Relaxed structures from a DFT study of InMe3 adsorbed on Si0.5Ge0.5(100)-(2×1), with one Cl on each dimer atom

They can include metastable forms and reference structures, such as a clean host or a free molecule. Learned potentials proposed many of the starting structures, and made any amorphous part.

A slab (C3Cl8Ge28H25InSi28), relaxed in r2SCAN+rVV10 with the first 32 atoms held:
93
Lattice="11.0667 0 0 0 11.0667 0 0 0 32" pbc="T T F"
H 3.596 0.844 5.008
H 9.13 0.837 5.006
H 4.705 1.918 5.013
H 10.255 1.961 5.027
H 0.814 3.579 5.035
H 6.37 3.603 5.013
H 1.926 4.693 5.019
H 7.489 4.716 5.039
H 9.122 6.337 5.039
H 3.593 6.367 5
H 4.722 7.495 5.027
H 10.248 7.492 5.04
H 0.82 9.111 5.042
H 6.348 9.117 5.04
H 1.931 10.231 5.012
H 7.464 10.232 5.009
Ge 2.767 0 5.954
Ge 8.3 0 5.954
Si 0 2.767 5.954
Ge 5.533 2.767 5.954
Ge 2.767 5.533 5.954
Si 8.3 5.533 5.954
Si 0 8.3 5.954
Si 5.533 8.3 5.954
Si 1.383 1.383 7.337
Ge 6.917 1.383 7.337
Si 4.15 4.15 7.337
Ge 9.683 4.15 7.337
Si 1.383 6.917 7.337
Si 6.917 6.917 7.337
Ge 4.15 9.683 7.337
Ge 9.683 9.683 7.337
Si 2.725 2.801 8.66
Si 0.035 5.529 8.706
Ge 5.54 5.533 8.709
Ge 2.737 8.295 8.743
Si 8.268 8.291 8.682
Si 5.554 11.045 8.71
Ge 0.014 0.03 8.756
Ge 8.337 2.73 8.777
Ge 4.112 1.379 9.979
Si 6.94 4.158 10.043
Ge 9.693 6.948 10.026
Si 1.357 4.117 10.102
Si 1.36 9.674 10.098
Si 9.707 1.365 10.21
Ge 4.174 6.937 10.189
Ge 6.935 9.672 10.153
Si 8.289 5.534 11.341
Ge 5.537 2.778 11.353
Si 2.765 11.049 11.36
Si 0.029 2.732 11.539
Ge 2.707 5.52 11.534
Ge 10.895 8.496 11.5
Si 5.559 8.32 11.612
Ge 8.351 11.043 11.657
Si 1.421 1.275 12.814
Ge 9.657 4.201 12.819
Si 7.009 6.865 12.818
Ge 1.256 6.992 12.806
Si 4.117 9.77 12.831
Ge 6.807 1.402 12.93
Ge 4.177 4.119 12.868
Si 9.572 9.805 13.348
Si 6.042 5.082 13.992
Ge 2.272 8.819 14.025
Si 4.955 0.482 14.12
Ge 3.237 2.223 14.065
Ge 7.752 3.323 14.088
Si 10.588 5.999 14.066
Ge 8.845 7.676 14.149
Si 0.576 10.584 14.153
Cl 8.413 10.811 15.038
Cl 0.003 5.487 16.022
Cl 5.411 5.564 16.016
Cl 5.22 0.029 16.117
Cl 0.542 0.063 16.147
Cl 2.762 2.855 16.097
C 8.269 7.673 16.066
Cl 2.784 8.211 16.071
H 7.311 8.194 16.095
Cl 8.182 3.073 16.216
H 8.233 6.594 16.266
H 9.017 8.168 16.683
H 5.002 8.566 17.483
In 6.793 6.674 18.115
H 8.926 5.046 18.273
C 5.55 8.364 18.4
H 6.182 9.217 18.646
H 7.488 4.197 18.867
C 8.034 5.138 18.889
H 4.851 8.178 19.214
H 8.304 5.391 19.914

A slab (C3Cl8Ge28H25InSi28), relaxed in r2SCAN+rVV10 with the first 32 atoms held:
93
Lattice="11.0667 0 0 0 11.0667 0 0 0 32" pbc="T T F"
H 3.596 0.844 5.008
H 9.13 0.837 5.006
H 4.705 1.918 5.013
H 10.255 1.961 5.027
H 0.814 3.579 5.035
H 6.37 3.603 5.013
H 1.926 4.693 5.019
H 7.489 4.716 5.039
H 9.122 6.337 5.039
H 3.593 6.367 5
H 4.722 7.495 5.027
H 10.248 7.492 5.04
H 0.82 9.111 5.042
H 6.348 9.117 5.04
H 1.931 10.231 5.012
H 7.464 10.232 5.009
Ge 2.767 0 5.954
Ge 8.3 0 5.954
Si 0 2.767 5.954
Ge 5.533 2.767 5.954
Ge 2.767 5.533 5.954
Si 8.3 5.533 5.954
Si 0 8.3 5.954
Si 5.533 8.3 5.954
Si 1.383 1.383 7.337
Ge 6.917 1.383 7.337
Si 4.15 4.15 7.337
Ge 9.683 4.15 7.337
Si 1.383 6.917 7.337
Si 6.917 6.917 7.337
Ge 4.15 9.683 7.337
Ge 9.683 9.683 7.337
Si 2.724 2.805 8.668
Si 0.048 5.513 8.697
Ge 5.536 5.533 8.718
Ge 2.753 8.28 8.733
Si 8.259 8.301 8.681
Si 5.545 11.049 8.71
Ge 0.001 0.044 8.758
Ge 8.331 2.743 8.778
Ge 4.113 1.384 9.988
Ge 9.661 6.896 9.985
Si 1.366 4.126 10.122
Si 6.936 4.16 10.06
Si 1.404 9.702 10.058
Si 9.714 1.404 10.216
Ge 4.159 6.922 10.209
Ge 6.903 9.665 10.154
Ge 5.535 2.774 11.37
Si 8.283 5.535 11.37
Ge 11.059 8.318 11.361
Si 2.769 11.057 11.378
Si 0.034 2.767 11.569
Ge 2.726 5.491 11.594
Si 5.533 8.309 11.626
Ge 8.334 11.065 11.608
Si 1.432 1.295 12.827
Si 6.961 6.839 12.831
Ge 6.828 1.413 12.928
Ge 4.219 4.099 12.937
Ge 9.652 4.229 12.868
Ge 1.292 6.964 12.925
Si 9.779 9.635 12.878
Si 4.104 9.771 12.851
Ge 8.808 7.784 14.044
Si 5.012 0.447 14.139
Ge 3.266 2.184 14.114
Ge 7.76 3.319 14.133
Si 6.041 5.093 14.127
Ge 2.252 8.878 14.096
Si 0.48 10.605 14.082
Si 10.541 6.042 14.157
Cl 11.037 0.052 15.997
Cl 5.579 5.633 16.045
Cl 8.147 8.427 16.026
Cl 2.699 2.699 16.135
Cl 10.96 5.587 16.105
Cl 2.771 8.39 16.135
Cl 5.488 11.02 16.064
Cl 8.275 2.822 16.17
H 0.167 8.528 17.757
H 8.234 5.302 17.88
H 7.814 10.325 18.647
C 10.986 8.192 18.765
H 6.473 9.164 18.75
C 8.133 5.727 18.881
In 8.857 7.774 18.872
H 0.519 7.309 18.985
C 7.457 9.422 19.143
H 7.084 5.671 19.172
H 0.195 8.989 19.457
H 8.723 5.111 19.562
H 7.349 9.642 20.208

A slab (C3Cl8Ge28H25InSi28), relaxed in r2SCAN+rVV10 with the first 32 atoms held:
93
Lattice="11.0667 0 0 0 11.0667 0 0 0 32" pbc="T T F"
H 3.596 0.844 5.008
H 9.13 0.837 5.006
H 4.705 1.918 5.013
H 10.255 1.961 5.027
H 0.814 3.579 5.035
H 6.37 3.603 5.013
H 1.926 4.693 5.019
H 7.489 4.716 5.039
H 9.122 6.337 5.039
H 3.593 6.367 5
H 4.722 7.495 5.027
H 10.248 7.492 5.04
H 0.82 9.111 5.042
H 6.348 9.117 5.04
H 1.931 10.231 5.012
H 7.464 10.232 5.009
Ge 2.767 0 5.954
Ge 8.3 0 5.954
Si 0 2.767 5.954
Ge 5.533 2.767 5.954
Ge 2.767 5.533 5.954
Si 8.3 5.533 5.954
Si 0 8.3 5.954
Si 5.533 8.3 5.954
Si 1.383 1.383 7.337
Ge 6.917 1.383 7.337
Si 4.15 4.15 7.337
Ge 9.683 4.15 7.337
Si 1.383 6.917 7.337
Si 6.917 6.917 7.337
Ge 4.15 9.683 7.337
Ge 9.683 9.683 7.337
Si 2.725 2.804 8.667
Si 0.046 5.514 8.697
Ge 5.537 5.533 8.718
Ge 2.753 8.28 8.733
Si 8.258 8.302 8.682
Si 5.547 11.047 8.709
Ge 0.001 0.043 8.758
Ge 8.331 2.743 8.778
Ge 4.115 1.382 9.985
Ge 9.659 6.898 9.987
Si 1.366 4.126 10.118
Si 6.94 4.163 10.061
Si 1.4 9.698 10.058
Si 9.711 1.4 10.216
Ge 4.163 6.926 10.209
Ge 6.905 9.664 10.158
Ge 5.542 2.77 11.364
Si 8.281 5.542 11.375
Ge 11.053 8.32 11.366
Si 2.772 11.052 11.371
Si 0.03 2.768 11.56
Ge 2.726 5.495 11.585
Si 5.538 8.308 11.633
Ge 8.336 11.06 11.617
Si 1.427 1.29 12.808
Si 6.97 6.846 12.849
Ge 6.832 1.415 12.934
Ge 4.226 4.107 12.918
Ge 9.655 4.232 12.862
Ge 1.291 6.962 12.918
Si 9.774 9.628 12.896
Si 4.103 9.769 12.852
Si 5.006 0.453 14.137
Ge 3.265 2.188 14.07
Ge 7.768 3.324 14.133
Si 6.041 5.092 14.127
Ge 8.813 7.781 14.091
Ge 2.249 8.873 14.093
Si 0.484 10.606 14.08
Si 10.549 6.035 14.157
Cl 11.064 0.072 15.996
Cl 5.545 5.613 16.041
Cl 2.615 2.774 16.072
Cl 11.012 5.542 16.084
Cl 8.24 8.334 16.102
Cl 2.762 8.378 16.131
Cl 5.441 11.055 16.08
Cl 8.302 2.838 16.166
H 5.685 2.989 17.702
H 2.33 10.762 17.98
C 5.494 2.674 18.73
H 0.914 3.178 18.821
H 2.132 4.472 18.826
In 3.427 2.03 18.893
H 3.791 10.351 18.888
C 2.907 10.989 18.879
H 6.188 1.869 18.969
C 1.862 3.504 19.251
H 5.697 3.526 19.381
H 2.286 10.744 19.742
H 1.717 3.634 20.326

A slab (C3Cl8Ge28H25InSi28), relaxed in r2SCAN+rVV10 with the first 32 atoms held:
93
Lattice="11.0667 0 0 0 11.0667 0 0 0 32" pbc="T T F"
H 3.596 0.844 5.008
H 9.13 0.837 5.006
H 4.705 1.918 5.013
H 10.255 1.961 5.027
H 0.814 3.579 5.035
H 6.37 3.603 5.013
H 1.926 4.693 5.019
H 7.489 4.716 5.039
H 9.122 6.337 5.039
H 3.593 6.367 5
H 4.722 7.495 5.027
H 10.248 7.492 5.04
H 0.82 9.111 5.042
H 6.348 9.117 5.04
H 1.931 10.231 5.012
H 7.464 10.232 5.009
Ge 2.767 0 5.954
Ge 8.3 0 5.954
Si 0 2.767 5.954
Ge 5.533 2.767 5.954
Ge 2.767 5.533 5.954
Si 8.3 5.533 5.954
Si 0 8.3 5.954
Si 5.533 8.3 5.954
Si 1.383 1.383 7.337
Ge 6.917 1.383 7.337
Si 4.15 4.15 7.337
Ge 9.683 4.15 7.337
Si 1.383 6.917 7.337
Si 6.917 6.917 7.337
Ge 4.15 9.683 7.337
Ge 9.683 9.683 7.337
Si 2.725 2.805 8.667
Si 0.048 5.513 8.697
Ge 5.536 5.533 8.717
Ge 2.752 8.281 8.734
Si 8.259 8.301 8.681
Si 5.545 11.049 8.71
Ge 0.002 0.043 8.758
Ge 8.332 2.742 8.778
Ge 4.112 1.384 9.988
Ge 9.66 6.896 9.985
Si 1.367 4.125 10.121
Si 6.936 4.159 10.058
Si 1.401 9.702 10.06
Si 9.716 1.403 10.216
Ge 4.161 6.923 10.207
Ge 6.906 9.666 10.154
Ge 5.536 2.774 11.368
Si 8.282 5.534 11.368
Ge 11.056 8.318 11.364
Si 2.769 11.058 11.377
Ge 8.336 -0.001 11.611
Si 0.035 2.766 11.569
Ge 2.729 5.49 11.591
Si 5.537 8.309 11.623
Si 1.435 1.296 12.83
Si 6.966 6.841 12.83
Si 4.109 9.772 12.844
Ge 6.834 1.419 12.928
Ge 4.222 4.101 12.935
Ge 9.654 4.23 12.864
Ge 1.296 6.963 12.92
Si 9.781 9.639 12.886
Ge 8.814 7.78 14.048
Si 5.016 0.449 14.132
Ge 3.27 2.185 14.113
Ge 7.763 3.328 14.134
Si 6.041 5.097 14.127
Ge 2.261 8.876 14.089
Si 0.489 10.601 14.086
Si 10.548 6.039 14.151
Cl 11.037 0.02 16.006
Cl 5.564 5.62 16.045
Cl 8.116 8.31 16.049
Cl 2.702 2.688 16.137
Cl 10.978 5.574 16.093
Cl 2.801 8.384 16.121
Cl 5.497 11.019 16.057
Cl 8.277 2.839 16.172
H 8.229 0.198 17.561
H 0.347 8.252 17.744
C 8.573 0.044 18.586
H 9.441 0.683 18.752
C 0.029 8.313 18.785
H 6.485 7.962 18.911
In 9.041 9.004 18.86
H 7.655 6.627 18.985
H 0.138 7.325 19.235
H 7.772 0.355 19.258
C 7.427 7.63 19.349
H 0.695 9.011 19.293
H 7.298 7.578 20.432

A slab (C3Cl8Ge28H25InSi28), relaxed in r2SCAN+rVV10 with the first 32 atoms held:
93
Lattice="11.0667 0 0 0 11.0667 0 0 0 32" pbc="T T F"
H 3.596 0.844 5.008
H 9.13 0.837 5.006
H 4.705 1.918 5.013
H 10.255 1.961 5.027
H 0.814 3.579 5.035
H 6.37 3.603 5.013
H 1.926 4.693 5.019
H 7.489 4.716 5.039
H 9.122 6.337 5.039
H 3.593 6.367 5
H 4.722 7.495 5.027
H 10.248 7.492 5.04
H 0.82 9.111 5.042
H 6.348 9.117 5.04
H 1.931 10.231 5.012
H 7.464 10.232 5.009
Ge 2.767 0 5.954
Ge 8.3 0 5.954
Si 0 2.767 5.954
Ge 5.533 2.767 5.954
Ge 2.767 5.533 5.954
Si 8.3 5.533 5.954
Si 0 8.3 5.954
Si 5.533 8.3 5.954
Si 1.383 1.383 7.337
Ge 6.917 1.383 7.337
Si 4.15 4.15 7.337
Ge 9.683 4.15 7.337
Si 1.383 6.917 7.337
Si 6.917 6.917 7.337
Ge 4.15 9.683 7.337
Ge 9.683 9.683 7.337
Si 2.725 2.807 8.666
Si 0.054 5.513 8.698
Ge 5.535 5.533 8.717
Ge 2.75 8.279 8.738
Si 8.26 8.3 8.679
Si 5.545 11.049 8.713
Ge 0.001 0.043 8.755
Ge 8.328 2.743 8.778
Ge 4.112 1.39 9.988
Ge 9.663 6.897 9.981
Si 1.381 4.133 10.127
Si 6.931 4.159 10.061
Si 1.395 9.701 10.062
Si 9.717 1.403 10.21
Ge 4.159 6.918 10.211
Ge 6.901 9.656 10.153
Ge 5.516 2.794 11.379
Si 8.284 5.536 11.359
Ge 11.045 8.321 11.371
Si 2.767 11.06 11.369
Si 0.042 2.771 11.554
Ge 2.743 5.491 11.619
Si 5.538 8.293 11.63
Ge 8.332 11.061 11.597
Si 1.437 1.306 12.817
Ge 9.667 4.235 12.845
Si 6.955 6.801 12.834
Si 4.103 9.768 12.833
Ge 6.827 1.415 12.899
Ge 1.298 6.977 12.927
Si 9.758 9.639 12.895
Ge 4.248 4.123 12.997
Ge 8.788 7.765 14.045
Si 5.019 0.444 14.107
Ge 3.273 2.178 14.116
Ge 7.753 3.338 14.073
Si 10.549 6.042 14.142
Ge 2.237 8.913 14.083
Si 0.466 10.626 14.065
Si 6.064 5.116 14.239
Cl 11.014 0.066 15.982
Cl 5.535 10.999 16.023
Cl 8.271 2.813 16.136
Cl 11.012 5.548 16.075
Cl 8.069 8.206 16.073
Cl 2.741 8.517 16.139
Cl 2.727 2.6 16.164
In 6.143 5.523 16.827
Cl 3.944 5.746 17.673
H 5.338 2.917 17.843
H 8.632 5.643 17.893
C 7.647 5.588 18.347
H 5.205 1.395 18.69
H 6.687 2.336 18.832
C 5.598 2.409 18.78
H 7.549 4.68 18.94
H 7.458 6.462 18.968
H 3.926 3.202 19.904
C 5.011 3.127 19.984
H 5.394 4.145 20.076
H 5.246 2.597 20.908

The free adsorbate (C3H9In), relaxed in r2SCAN+rVV10:
13
C3H9In
In -0.004 -0.005 -0.001
C 1.044 0.588 -1.804
H 2.002 1.038 -1.534
H 0.477 1.314 -2.384
H 1.256 -0.281 -2.429
C 0.642 -1.759 1.1
H 1.59 -2.146 0.729
H -0.112 -2.544 1.008
H 0.743 -1.527 2.162
C -1.689 1.165 0.702
H -1.351 2.166 0.981
H -2.425 1.281 -0.095
H -2.172 0.709 1.565
